Relaxed structures from a DFT study of interstitial Cr inside the layer in free-standing monolayer 2H-MoTe2

They can include metastable forms and reference structures, such as a clean host or a free molecule. Learned potentials proposed many of the starting structures, and made any amorphous part.

A slab (CrMo36Te72, charge +2), relaxed in HSE06:
109
Lattice="21.0747 0 0 -10.5374 18.2512 0 0 0 20" pbc="T T F"
Te -1.755 5.211 8.085
Te -8.657 17.165 8.085
Te 5.147 17.166 8.085
Te 3.535 2.019 8.209
Te 7.039 2.034 8.203
Te 10.526 2.034 8.202
Te 14.03 2.018 8.208
Te 1.76 5.092 8.209
Te 5.274 5.072 8.219
Te 8.783 5.076 8.205
Te 12.291 5.072 8.22
Te 15.805 5.092 8.208
Te -3.526 8.137 8.221
Te 0.016 8.137 8.22
Te 3.526 8.119 8.204
Te 7.032 8.108 8.205
Te 10.534 8.108 8.204
Te 14.039 8.119 8.203
Te 5.27 11.139 8.203
Te 8.783 11.149 8.22
Te 12.296 11.139 8.203
Te -5.264 11.154 8.202
Te -1.755 11.16 8.206
Te 1.755 11.154 8.203
Te -7.008 14.169 8.221
Te -3.504 14.191 8.206
Te -0.005 14.191 8.205
Te 3.499 14.169 8.221
Te 7.008 14.181 8.209
Te 10.557 14.181 8.208
Te -5.237 17.237 8.22
Te -1.755 17.234 8.202
Te 1.727 17.237 8.22
Te 0.014 2.034 8.271
Te 17.552 2.034 8.273
Te 8.783 17.221 8.273
Mo 7.049 0.013 10
Mo 10.515 0.013 10
Cr 19.32 1.014 10.001
Mo 5.28 3.026 10
Mo 12.285 3.025 10
Mo 1.813 3.073 10
Mo 8.783 3.052 10
Mo 15.752 3.074 9.999
Mo -1.753 3.402 10
Mo -3.486 6.082 10
Mo -0.024 6.083 10
Mo 3.505 6.099 10
Mo 7.033 6.087 10
Mo 10.532 6.088 10
Mo 14.061 6.1 10
Mo -1.754 9.141 10
Mo 1.78 9.138 10
Mo 5.28 9.12 10
Mo 8.783 9.117 10
Mo 12.285 9.12 10
Mo 15.785 9.139 10
Mo 3.514 12.14 10
Mo 14.052 12.14 10
Mo -3.511 12.167 10
Mo 0.001 12.167 10
Mo 7.007 12.167 10
Mo 10.558 12.167 10
Mo 8.783 15.143 10
Mo -8.768 15.231 10
Mo -5.253 15.201 10
Mo -1.754 15.209 10
Mo 1.743 15.201 10
Mo 5.258 15.232 10
Mo -10.223 18.071 10
Mo 6.714 18.07 10
Mo -7.036 18.229 10
Mo 3.527 18.229 10
Te 0.014 2.034 11.729
Te 17.552 2.035 11.728
Te 8.783 17.222 11.728
Te 3.536 2.018 11.791
Te 7.039 2.034 11.796
Te 10.526 2.034 11.797
Te 14.03 2.019 11.791
Te 1.76 5.092 11.791
Te 5.274 5.072 11.78
Te 8.783 5.076 11.795
Te 12.291 5.072 11.779
Te 15.805 5.092 11.791
Te -3.526 8.137 11.779
Te 0.017 8.137 11.78
Te 3.526 8.119 11.796
Te 7.032 8.108 11.795
Te 10.533 8.108 11.795
Te 14.039 8.119 11.796
Te 5.269 11.139 11.797
Te 8.783 11.149 11.78
Te 12.296 11.139 11.797
Te -5.264 11.154 11.798
Te -1.755 11.16 11.794
Te 1.755 11.154 11.797
Te -7.008 14.169 11.779
Te -3.504 14.191 11.794
Te -0.005 14.191 11.794
Te 3.499 14.169 11.779
Te 7.008 14.181 11.791
Te 10.558 14.181 11.792
Te -5.237 17.237 11.779
Te -1.755 17.234 11.797
Te 1.727 17.237 11.779
Te -1.755 5.211 11.915
Te -8.656 17.165 11.914
Te 5.147 17.166 11.915

A slab (CrMo36Te72, charge +1, net moment 1 μB), relaxed in HSE06:
109
Lattice="21.0747 0 0 -10.5374 18.2512 0 0 0 20" pbc="T T F"
Te -1.756 5.248 8.091
Te -8.651 17.157 8.088
Te 5.139 17.157 8.089
Te 3.537 2.015 8.211
Te 7.039 2.029 8.208
Te 10.524 2.029 8.208
Te 14.026 2.015 8.211
Te 1.756 5.097 8.214
Te 5.27 5.068 8.226
Te 8.782 5.071 8.212
Te 12.293 5.067 8.226
Te 15.807 5.097 8.213
Te 3.522 8.119 8.21
Te 7.029 8.103 8.213
Te 10.534 8.103 8.213
Te 14.041 8.119 8.209
Te -3.528 8.157 8.22
Te 0.017 8.158 8.22
Te 5.263 11.132 8.209
Te 8.781 11.142 8.226
Te 12.3 11.132 8.208
Te -5.264 11.159 8.207
Te -1.756 11.169 8.212
Te 1.752 11.159 8.208
Te -7.003 14.163 8.222
Te -3.504 14.192 8.211
Te -0.008 14.192 8.212
Te 3.491 14.163 8.223
Te 6.998 14.164 8.211
Te 10.564 14.164 8.21
Te -5.234 17.232 8.223
Te -1.756 17.231 8.207
Te 1.723 17.232 8.224
Te 0.015 2.053 8.269
Te 17.549 2.052 8.269
Te 8.781 17.172 8.277
Mo 7.051 0.007 10.004
Mo 10.512 0.007 10.004
Cr 19.319 1.017 9.994
Mo 5.282 3.02 10.003
Mo 8.782 3.047 10.004
Mo 12.281 3.02 10.003
Mo 1.824 3.076 9.999
Mo 15.739 3.077 9.999
Mo -1.755 3.446 9.998
Mo -3.492 6.119 10.001
Mo -0.02 6.119 10.001
Mo 3.504 6.102 10.003
Mo 7.031 6.082 10.005
Mo 10.532 6.082 10.005
Mo 14.06 6.102 10.003
Mo 1.778 9.148 10.005
Mo 5.275 9.116 10.006
Mo 8.782 9.111 10.005
Mo 12.288 9.116 10.005
Mo 15.785 9.148 10.004
Mo -1.756 9.154 10.004
Mo 3.508 12.138 10.005
Mo 14.055 12.138 10.004
Mo -3.512 12.171 10.005
Mo 0 12.171 10.006
Mo 7.001 12.153 10.004
Mo 10.562 12.153 10.004
Mo 8.782 15.103 10
Mo -8.755 15.212 10.001
Mo -5.252 15.197 10.004
Mo -1.756 15.208 10.005
Mo 1.74 15.197 10.005
Mo 5.243 15.212 10.002
Mo -10.221 18.041 9.997
Mo 6.71 18.041 9.998
Mo -7.024 18.222 10.001
Mo 3.513 18.222 10.001
Te 0.013 2.051 11.725
Te 17.551 2.051 11.725
Te 8.782 17.175 11.718
Te 3.534 2.015 11.791
Te 7.038 2.029 11.799
Te 10.526 2.029 11.8
Te 14.029 2.015 11.791
Te 1.754 5.095 11.789
Te 5.269 5.066 11.782
Te 8.782 5.07 11.797
Te 12.295 5.066 11.781
Te 15.809 5.095 11.789
Te 3.521 8.118 11.8
Te 7.029 8.103 11.798
Te 10.534 8.103 11.798
Te 14.042 8.118 11.799
Te -3.528 8.155 11.786
Te 0.016 8.155 11.787
Te 5.264 11.133 11.801
Te 8.782 11.143 11.782
Te 12.299 11.133 11.8
Te -5.265 11.158 11.803
Te -1.756 11.168 11.799
Te 1.753 11.158 11.804
Te -7.005 14.165 11.784
Te -3.505 14.193 11.799
Te -0.007 14.193 11.8
Te 3.493 14.165 11.785
Te 7 14.167 11.793
Te 10.563 14.167 11.793
Te -5.237 17.233 11.783
Te -1.756 17.232 11.802
Te 1.725 17.233 11.783
Te -1.756 5.244 11.908
Te -8.654 17.16 11.911
Te 5.142 17.16 11.912

A slab (CrMo36Te72, charge +1, net moment 3 μB), relaxed in HSE06:
109
Lattice="21.0747 0 0 -10.5374 18.2512 0 0 0 20" pbc="T T F"
Te 1.761 5.243 8.104
Te -6.873 14.101 8.121
Te 6.889 14.104 8.111
Te -5.086 17.143 8.119
Te 7.02 2.02 8.213
Te 10.54 2.039 8.205
Te 14.042 2.028 8.22
Te 17.559 2.031 8.228
Te -0.028 2.174 8.215
Te 5.258 5.07 8.214
Te 8.778 5.069 8.22
Te 12.29 5.075 8.208
Te 15.799 5.083 8.214
Te -1.758 5.16 8.178
Te -3.52 8.122 8.201
Te 3.522 8.139 8.213
Te 7.032 8.108 8.202
Te 10.538 8.118 8.218
Te 14.04 8.107 8.203
Te -0.011 8.161 8.212
Te -5.245 11.112 8.215
Te -1.741 11.148 8.198
Te 5.248 11.128 8.21
Te 1.75 11.154 8.198
Te 8.773 11.161 8.214
Te 12.299 11.161 8.213
Te -3.442 14.148 8.208
Te 0.011 14.18 8.199
Te 3.468 14.175 8.213
Te -8.583 17.134 8.166
Te -1.701 17.233 8.216
Te 1.747 17.234 8.198
Te 5.192 17.192 8.186
Te 8.639 17.176 8.236
Te 3.436 1.986 8.306
Te 10.53 14.261 8.313
Mo 10.566 0.015 10
Mo 1.461 0.847 10
Mo 5.277 3.049 10
Mo 8.776 3.028 10
Mo 12.283 3.051 10
Mo 15.797 3.058 10
Mo -1.805 3.204 10
Mo 1.675 3.428 10
Mo -3.509 6.113 10
Mo 0.016 6.135 10
Mo 3.497 6.107 10
Mo 7.011 6.089 10
Mo 10.539 6.085 10
Mo 14.04 6.092 10
Mo -1.773 9.144 10
Mo 1.755 9.149 10
Mo 5.282 9.115 10
Mo 8.77 9.129 10
Mo 12.306 9.135 10
Mo 15.802 9.097 10
Mo -3.481 12.134 10
Mo 3.489 12.148 10
Mo 10.537 12.15 10
Mo -6.987 12.156 10
Mo 0.006 12.159 10
Mo 6.987 12.156 10
Mo 8.457 15.05 10
Mo -8.456 15.059 10
Mo -5.192 15.163 10
Mo -1.718 15.192 10
Mo 1.73 15.211 10
Mo 5.232 15.161 10
Cr 10.532 16.724 10
Mo -6.711 18.007 10
Mo -3.477 18.228 10
Mo 3.485 18.229 10
Mo 6.863 18.234 10
Te 3.436 1.986 11.694
Te 10.53 14.261 11.687
Te 7.02 2.02 11.787
Te 10.54 2.039 11.795
Te 14.042 2.028 11.78
Te 17.559 2.031 11.772
Te -0.028 2.174 11.785
Te 5.258 5.07 11.786
Te 8.778 5.069 11.78
Te 12.29 5.075 11.792
Te 15.799 5.083 11.786
Te -1.758 5.16 11.822
Te -3.52 8.122 11.799
Te 3.522 8.139 11.787
Te 7.032 8.108 11.798
Te 10.538 8.118 11.782
Te 14.04 8.107 11.797
Te -0.011 8.161 11.788
Te -5.245 11.112 11.785
Te -1.741 11.148 11.802
Te 5.248 11.128 11.79
Te 1.75 11.154 11.802
Te 8.773 11.161 11.786
Te 12.299 11.161 11.787
Te -3.442 14.148 11.792
Te 0.011 14.18 11.801
Te 3.468 14.175 11.787
Te -8.583 17.133 11.833
Te -1.701 17.233 11.784
Te 1.747 17.234 11.802
Te 5.192 17.192 11.814
Te 8.639 17.176 11.764
Te 1.761 5.243 11.896
Te -6.873 14.101 11.879
Te 6.889 14.104 11.889
Te -5.087 17.142 11.882

A slab (CrMo36Te72, net moment 2 μB), relaxed in HSE06:
109
Lattice="21.0747 0 0 -10.5374 18.2512 0 0 0 20" pbc="T T F"
Te -1.754 5.233 8.092
Te -8.639 17.156 8.095
Te 5.128 17.155 8.093
Te 3.538 2.014 8.212
Te 7.038 2.03 8.2
Te 10.523 2.029 8.197
Te 14.026 2.013 8.207
Te 1.758 5.099 8.211
Te 5.268 5.07 8.22
Te 8.781 5.075 8.203
Te 12.295 5.07 8.216
Te 15.807 5.099 8.206
Te 3.522 8.124 8.202
Te 7.028 8.111 8.205
Te 10.534 8.111 8.203
Te 14.042 8.125 8.197
Te -3.526 8.153 8.209
Te 0.016 8.152 8.212
Te 5.264 11.142 8.203
Te 12.299 11.143 8.201
Te -5.262 11.159 8.194
Te -1.755 11.166 8.198
Te 1.751 11.158 8.196
Te 8.781 11.157 8.221
Te -6.998 14.165 8.213
Te -3.503 14.191 8.199
Te -0.009 14.19 8.199
Te 3.486 14.163 8.213
Te 7.001 14.181 8.213
Te 10.563 14.182 8.213
Te -5.227 17.231 8.213
Te -1.756 17.23 8.194
Te 1.715 17.23 8.211
Te 0.032 2.046 8.284
Te 17.534 2.045 8.28
Te 8.783 17.202 8.284
Mo 7.056 0.005 9.994
Mo 10.508 0.005 9.992
Cr 19.319 1.015 10.013
Mo 5.288 3.023 9.996
Mo 8.782 3.048 9.992
Mo 12.276 3.023 9.992
Mo 1.836 3.089 10.002
Mo 15.727 3.089 9.997
Mo -1.756 3.443 10.003
Mo -3.496 6.125 9.995
Mo -0.015 6.125 9.998
Mo 3.506 6.11 9.997
Mo 7.031 6.088 9.994
Mo 10.533 6.088 9.991
Mo 14.058 6.11 9.991
Mo 5.274 9.124 9.996
Mo 8.782 9.12 9.995
Mo 12.289 9.124 9.992
Mo -1.756 9.154 9.992
Mo 1.775 9.151 9.995
Mo 15.788 9.151 9.991
Mo 3.501 12.14 9.995
Mo 14.062 12.14 9.994
Mo -3.509 12.17 9.991
Mo -0.002 12.17 9.992
Mo 6.999 12.162 9.998
Mo 10.564 12.162 9.997
Mo 8.782 15.118 10.003
Mo -8.737 15.204 10
Mo -5.244 15.196 9.995
Mo -1.755 15.207 9.992
Mo 1.733 15.196 9.994
Mo 5.226 15.204 9.999
Mo -10.191 18.052 10.005
Mo 6.679 18.052 10.003
Mo -6.997 18.218 10
Mo 3.486 18.218 9.996
Te 0.034 2.05 11.728
Te 17.526 2.051 11.725
Te 8.781 17.199 11.728
Te 3.542 2.015 11.788
Te 7.042 2.029 11.788
Te 10.524 2.03 11.786
Te 14.021 2.015 11.782
Te 1.759 5.104 11.787
Te 5.27 5.071 11.772
Te 8.783 5.074 11.782
Te 12.295 5.07 11.767
Te 15.804 5.103 11.782
Te 3.521 8.125 11.79
Te 7.029 8.11 11.785
Te 10.536 8.109 11.783
Te 14.043 8.124 11.785
Te -3.527 8.156 11.775
Te 0.014 8.156 11.778
Te 5.262 11.141 11.791
Te 12.302 11.14 11.788
Te -5.26 11.158 11.79
Te -1.756 11.167 11.785
Te 1.748 11.159 11.792
Te 8.782 11.153 11.773
Te -6.993 14.161 11.779
Te -3.5 14.189 11.786
Te -0.011 14.19 11.786
Te 3.482 14.162 11.779
Te 6.998 14.179 11.789
Te 10.565 14.178 11.788
Te -5.222 17.229 11.779
Te -1.755 17.229 11.79
Te 1.712 17.23 11.776
Te -1.757 5.242 11.905
Te -8.633 17.153 11.908
Te 5.121 17.154 11.906

A slab (CrMo36Te72), relaxed in HSE06:
109
Lattice="21.0747 0 0 -10.5374 18.2512 0 0 0 20" pbc="T T F"
Te -1.756 5.234 8.099
Te -8.635 17.152 8.098
Te 5.124 17.152 8.098
Te 3.532 2.008 8.212
Te 7.037 2.028 8.207
Te 10.526 2.028 8.207
Te 14.03 2.008 8.212
Te 1.75 5.095 8.213
Te 5.264 5.066 8.225
Te 8.781 5.072 8.21
Te 12.298 5.066 8.226
Te 15.813 5.095 8.213
Te 3.52 8.119 8.206
Te 7.029 8.108 8.21
Te 10.534 8.108 8.21
Te 14.043 8.119 8.207
Te -3.523 8.154 8.218
Te 0.011 8.154 8.217
Te 5.265 11.141 8.207
Te 12.298 11.141 8.207
Te -5.261 11.156 8.203
Te -1.756 11.168 8.203
Te 1.75 11.156 8.203
Te 8.782 11.157 8.224
Te -6.991 14.162 8.216
Te -3.498 14.186 8.204
Te -0.013 14.186 8.203
Te 3.479 14.162 8.216
Te 6.999 14.187 8.213
Te 10.564 14.187 8.213
Te -5.225 17.223 8.218
Te -1.756 17.227 8.202
Te 1.713 17.223 8.218
Te 0.021 2.037 8.288
Te 17.542 2.037 8.289
Te 8.782 17.214 8.286
Mo 7.054 0.002 10
Mo 10.509 0.003 10
Cr 19.319 1.012 10
Mo 5.282 3.019 10
Mo 8.781 3.046 10
Mo 12.281 3.018 10
Mo 1.82 3.077 10
Mo 15.742 3.077 10
Mo -1.755 3.405 10.002
Mo -3.479 6.124 10
Mo -0.032 6.125 10
Mo 3.501 6.105 10
Mo 7.029 6.084 10
Mo 10.533 6.084 10
Mo 14.063 6.104 10
Mo 1.775 9.147 10
Mo 5.274 9.121 10
Mo 8.782 9.12 10
Mo 12.289 9.121 10
Mo 15.788 9.147 10
Mo -1.756 9.161 10
Mo 3.502 12.139 9.999
Mo 14.061 12.139 10
Mo -3.507 12.168 10
Mo -0.005 12.169 10
Mo 7.001 12.165 9.999
Mo 10.562 12.165 9.999
Mo 8.782 15.137 9.999
Mo -8.726 15.214 9.999
Mo -5.237 15.189 10
Mo -1.756 15.202 10
Mo 1.725 15.188 10
Mo 5.213 15.215 9.999
Mo -10.221 18.066 9.999
Mo 6.711 18.065 9.999
Mo -7.004 18.201 9.999
Mo 3.493 18.202 10
Te 0.021 2.038 11.711
Te 17.543 2.038 11.711
Te 8.782 17.214 11.713
Te 3.532 2.008 11.787
Te 7.036 2.028 11.792
Te 10.526 2.028 11.793
Te 14.03 2.008 11.788
Te 1.75 5.095 11.787
Te 5.265 5.066 11.774
Te 8.781 5.072 11.79
Te 12.298 5.066 11.774
Te 15.813 5.095 11.787
Te 3.52 8.119 11.793
Te 7.029 8.108 11.789
Te 10.534 8.108 11.789
Te 14.043 8.119 11.793
Te -3.523 8.154 11.782
Te 0.011 8.155 11.782
Te 5.265 11.142 11.792
Te 12.298 11.141 11.792
Te -5.261 11.156 11.797
Te -1.756 11.168 11.796
Te 1.75 11.156 11.796
Te 8.782 11.157 11.774
Te -6.991 14.162 11.783
Te -3.498 14.186 11.796
Te -0.013 14.186 11.796
Te 3.48 14.162 11.783
Te 6.999 14.187 11.785
Te 10.564 14.187 11.785
Te -5.225 17.223 11.782
Te -1.756 17.227 11.797
Te 1.714 17.223 11.781
Te -1.756 5.236 11.902
Te -8.636 17.152 11.9
Te 5.125 17.153 11.901

A slab (CrMo36Te72, net moment 4 μB), relaxed in HSE06:
109
Lattice="21.0747 0 0 -10.5374 18.2512 0 0 0 20" pbc="T T F"
Te -1.744 5.207 8.145
Te 1.762 5.261 8.109
Te -6.883 14.106 8.126
Te 6.873 14.097 8.12
Te -5.096 17.151 8.124
Te 5.156 17.158 8.147
Te 7.02 2.021 8.217
Te 10.545 2.035 8.207
Te 14.061 2.012 8.22
Te -0.028 2.188 8.211
Te 5.261 5.072 8.216
Te 8.785 5.068 8.22
Te 12.306 5.066 8.217
Te 15.822 5.072 8.217
Te -3.522 8.132 8.207
Te 3.522 8.146 8.214
Te 7.036 8.107 8.206
Te 10.544 8.114 8.218
Te 14.046 8.105 8.203
Te -0.008 8.184 8.208
Te -5.249 11.12 8.212
Te 5.241 11.126 8.209
Te -1.748 11.157 8.196
Te 1.74 11.16 8.196
Te 8.772 11.16 8.216
Te 12.298 11.161 8.216
Te -3.452 14.154 8.21
Te -0.001 14.181 8.198
Te 3.449 14.161 8.209
Te -8.588 17.137 8.173
Te -1.71 17.231 8.212
Te 1.735 17.229 8.205
Te 8.632 17.17 8.243
Te 3.428 2.002 8.308
Te 17.612 2.005 8.282
Te 10.517 14.263 8.312
Mo 10.549 0.011 10
Mo 1.441 0.858 10
Mo 8.782 3.029 10
Mo 12.295 3.033 10
Mo 5.274 3.052 10
Mo 15.798 3.054 10
Mo -1.753 3.309 10
Mo 1.671 3.44 10
Mo -3.49 6.122 10
Mo 3.504 6.119 10
Mo 7.018 6.086 10
Mo 10.546 6.082 10
Mo 14.061 6.093 10
Mo 0.022 6.172 10
Mo 5.281 9.116 10
Mo 8.777 9.126 10
Mo 12.309 9.129 10
Mo 15.797 9.11 10
Mo -1.771 9.159 10
Mo 1.753 9.162 10
Mo -3.488 12.139 10
Mo 3.477 12.142 10
Mo 6.978 12.143 10
Mo -6.986 12.157 10
Mo -0.005 12.165 10
Mo 10.536 12.152 10
Mo 8.449 15.045 10
Mo -8.476 15.062 10
Mo 5.2 15.14 10
Mo -5.198 15.168 10
Mo -1.725 15.195 10
Mo 1.717 15.2 10
Cr 10.52 16.721 10
Mo -6.725 18.028 10
Mo 6.783 18.141 10
Mo -3.476 18.225 10
Mo 3.482 18.211 10
Te 3.428 2.001 11.692
Te 17.612 2.005 11.718
Te 10.517 14.263 11.688
Te 7.02 2.021 11.783
Te 10.545 2.035 11.793
Te 14.061 2.012 11.779
Te -0.028 2.187 11.788
Te 5.261 5.072 11.784
Te 8.785 5.068 11.78
Te 12.306 5.066 11.783
Te 15.822 5.072 11.783
Te -3.522 8.132 11.793
Te 3.522 8.146 11.786
Te 7.036 8.107 11.794
Te 10.544 8.114 11.782
Te 14.046 8.105 11.797
Te -0.008 8.184 11.792
Te -5.249 11.12 11.788
Te 5.241 11.126 11.791
Te -1.748 11.157 11.803
Te 1.74 11.16 11.804
Te 8.773 11.16 11.784
Te 12.298 11.161 11.783
Te -3.452 14.154 11.79
Te -0.001 14.181 11.802
Te 3.449 14.161 11.791
Te -8.588 17.137 11.826
Te -1.71 17.231 11.788
Te 1.735 17.229 11.795
Te 8.633 17.17 11.756
Te -1.744 5.207 11.855
Te 1.762 5.261 11.891
Te -6.883 14.106 11.874
Te 6.873 14.097 11.88
Te -5.097 17.151 11.876
Te 5.156 17.158 11.853

A slab (CrMo36Te72, net moment 4 μB), relaxed in HSE06:
109
Lattice="21.0747 0 0 -10.5374 18.2512 0 0 0 20" pbc="T T F"
Te -1.755 5.249 8.098
Te -8.625 17.149 8.099
Te 5.115 17.148 8.098
Te 3.535 2.005 8.211
Te 7.036 2.027 8.206
Te 10.528 2.027 8.206
Te 14.029 2.005 8.211
Te 1.748 5.1 8.212
Te 5.265 5.067 8.221
Te 8.782 5.072 8.209
Te 12.3 5.067 8.221
Te 15.816 5.1 8.211
Te 3.518 8.121 8.206
Te 7.027 8.111 8.209
Te 10.537 8.111 8.208
Te 14.047 8.121 8.206
Te -3.524 8.164 8.21
Te 0.014 8.164 8.21
Te 5.264 11.146 8.206
Te 12.301 11.146 8.206
Te -5.258 11.159 8.195
Te -1.755 11.169 8.202
Te 1.748 11.159 8.195
Te 8.782 11.159 8.221
Te -6.986 14.159 8.21
Te -3.499 14.188 8.202
Te -0.012 14.189 8.202
Te 3.475 14.159 8.21
Te 6.996 14.188 8.212
Te 10.569 14.188 8.211
Te -5.216 17.223 8.21
Te -1.755 17.227 8.196
Te 1.706 17.222 8.21
Te 0.033 2.046 8.286
Te 17.533 2.046 8.286
Te 8.783 17.201 8.286
Mo 7.061 -0.002 9.998
Cr 19.32 1.014 10.004
Mo 5.282 3.023 9.999
Mo 8.782 3.042 9.998
Mo 12.282 3.023 9.999
Mo 1.84 3.089 10.001
Mo 15.725 3.089 10
Mo -1.754 3.446 10.001
Mo 3.504 6.105 9.999
Mo 7.03 6.087 9.998
Mo 10.535 6.087 9.998
Mo 14.061 6.105 9.998
Mo -3.487 6.151 9.999
Mo -0.024 6.151 9.999
Mo 5.27 9.126 9.998
Mo 8.782 9.121 9.998
Mo 12.294 9.126 9.998
Mo -5.283 9.158 9.998
Mo -1.755 9.159 9.998
Mo 1.773 9.158 9.998
Mo -7.004 12.138 9.998
Mo 3.494 12.138 9.998
Mo -3.508 12.17 9.997
Mo -0.002 12.17 9.997
Mo 7.003 12.166 9.999
Mo 10.561 12.167 9.998
Mo 8.783 15.114 10.001
Mo -8.712 15.197 10
Mo -5.24 15.194 9.998
Mo -1.755 15.205 9.997
Mo 1.729 15.194 9.998
Mo 5.201 15.197 9.999
Mo 6.678 18.049 10.001
Mo -10.188 18.051 10.002
Mo -6.978 18.198 9.999
Mo -0.034 18.249 9.998
Mo 3.468 18.197 9.999
Te 0.033 2.047 11.718
Te 17.531 2.046 11.717
Te 8.783 17.2 11.717
Te 3.537 2.005 11.788
Te 7.037 2.027 11.79
Te 10.528 2.027 11.79
Te 14.028 2.005 11.787
Te 1.749 5.102 11.787
Te 5.266 5.068 11.775
Te 8.782 5.072 11.786
Te 12.299 5.068 11.775
Te 15.815 5.102 11.787
Te 3.518 8.122 11.79
Te 7.028 8.111 11.786
Te 10.537 8.111 11.787
Te 14.046 8.122 11.789
Te -3.524 8.166 11.787
Te 0.014 8.166 11.786
Te 5.263 11.145 11.79
Te 12.301 11.145 11.79
Te -5.257 11.16 11.799
Te -1.755 11.17 11.791
Te 1.747 11.16 11.799
Te 8.782 11.158 11.775
Te -6.984 14.158 11.786
Te -3.498 14.188 11.792
Te -0.012 14.188 11.792
Te 3.473 14.158 11.786
Te 6.994 14.187 11.788
Te 10.57 14.186 11.788
Te -5.214 17.222 11.787
Te -1.755 17.226 11.799
Te 1.704 17.222 11.786
Te -1.755 5.252 11.902
Te -8.623 17.147 11.902
Te 5.113 17.147 11.902

A slab (CrMo36Te72, charge -1, net moment 3 μB), relaxed in r2SCAN+rVV10:
109
Lattice="21.2375 0 0 -10.6187 18.3922 0 0 0 20" pbc="T T F"
Te -1.772 5.28 8.09
Te -8.702 17.283 8.091
Te 5.158 17.283 8.091
Te 3.553 2.021 8.208
Te 7.087 2.041 8.204
Te 10.606 2.041 8.203
Te 14.14 2.021 8.208
Te 1.757 5.132 8.208
Te 5.3 5.103 8.219
Te 8.847 5.11 8.208
Te 12.393 5.103 8.22
Te 15.935 5.132 8.207
Te -3.553 8.221 8.209
Te 0.009 8.221 8.208
Te 3.541 8.182 8.203
Te 7.079 8.172 8.208
Te 10.614 8.172 8.208
Te 14.152 8.182 8.203
Te -5.303 11.244 8.196
Te 1.758 11.243 8.197
Te 5.301 11.23 8.203
Te 8.846 11.247 8.22
Te 12.392 11.23 8.203
Te -1.772 11.255 8.2
Te -7.046 14.27 8.209
Te -3.528 14.296 8.2
Te -0.016 14.296 8.2
Te 3.501 14.27 8.21
Te 7.051 14.3 8.208
Te 10.642 14.3 8.208
Te -5.264 17.355 8.209
Te -1.772 17.359 8.198
Te 1.72 17.355 8.209
Te 0.01 2.049 8.275
Te 17.683 2.05 8.276
Te 8.847 17.355 8.277
Cr 19.465 1.021 9.998
Mo 5.32 3.043 10.001
Mo 12.373 3.042 10.002
Mo 1.83 3.1 9.999
Mo 8.847 3.066 10.002
Mo 15.863 3.101 10
Mo -1.772 3.463 9.998
Mo 7.078 6.13 10.002
Mo 10.614 6.131 10.002
Mo -3.516 6.186 10
Mo -0.029 6.187 10
Mo 3.525 6.151 10.001
Mo 14.168 6.152 10.001
Mo -5.326 9.223 10.001
Mo -1.772 9.231 10.001
Mo 1.781 9.222 10.002
Mo 5.309 9.194 10.002
Mo 8.847 9.192 10.002
Mo 12.384 9.194 10.002
Mo -7.065 12.234 10.002
Mo 3.521 12.234 10.002
Mo -3.538 12.263 10.002
Mo -0.007 12.263 10.002
Mo 7.051 12.259 10.002
Mo 10.642 12.26 10.001
Mo -8.79 15.32 10.001
Mo -5.28 15.308 10.002
Mo -1.772 15.319 10.002
Mo 1.736 15.307 10.002
Mo 5.245 15.321 10.001
Mo 8.847 15.252 10
Mo -10.275 18.192 9.999
Mo 6.731 18.191 9.999
Mo -7.045 18.338 10
Mo 3.502 18.339 10.001
Mo -3.512 18.39 10.002
Mo -0.033 18.39 10.002
Te 0.009 2.049 11.722
Te 17.684 2.05 11.721
Te 8.847 17.356 11.722
Te 3.552 2.021 11.792
Te 7.086 2.041 11.8
Te 10.607 2.041 11.801
Te 14.141 2.022 11.793
Te 1.757 5.131 11.792
Te 5.299 5.103 11.783
Te 8.847 5.11 11.796
Te 12.394 5.103 11.783
Te 15.936 5.131 11.793
Te -3.553 8.22 11.793
Te 0.008 8.22 11.794
Te 3.541 8.182 11.8
Te 7.078 8.172 11.796
Te 10.615 8.172 11.796
Te 14.152 8.182 11.8
Te -5.303 11.243 11.807
Te 1.759 11.243 11.807
Te 5.301 11.23 11.8
Te 8.847 11.247 11.783
Te 12.392 11.231 11.8
Te -1.772 11.254 11.803
Te -7.047 14.271 11.793
Te -3.529 14.296 11.804
Te -0.016 14.296 11.804
Te 3.502 14.27 11.794
Te 7.051 14.301 11.793
Te 10.642 14.301 11.794
Te -5.265 17.355 11.794
Te -1.772 17.359 11.807
Te 1.721 17.355 11.794
Te -1.772 5.278 11.908
Te -8.704 17.284 11.909
Te 5.16 17.284 11.91
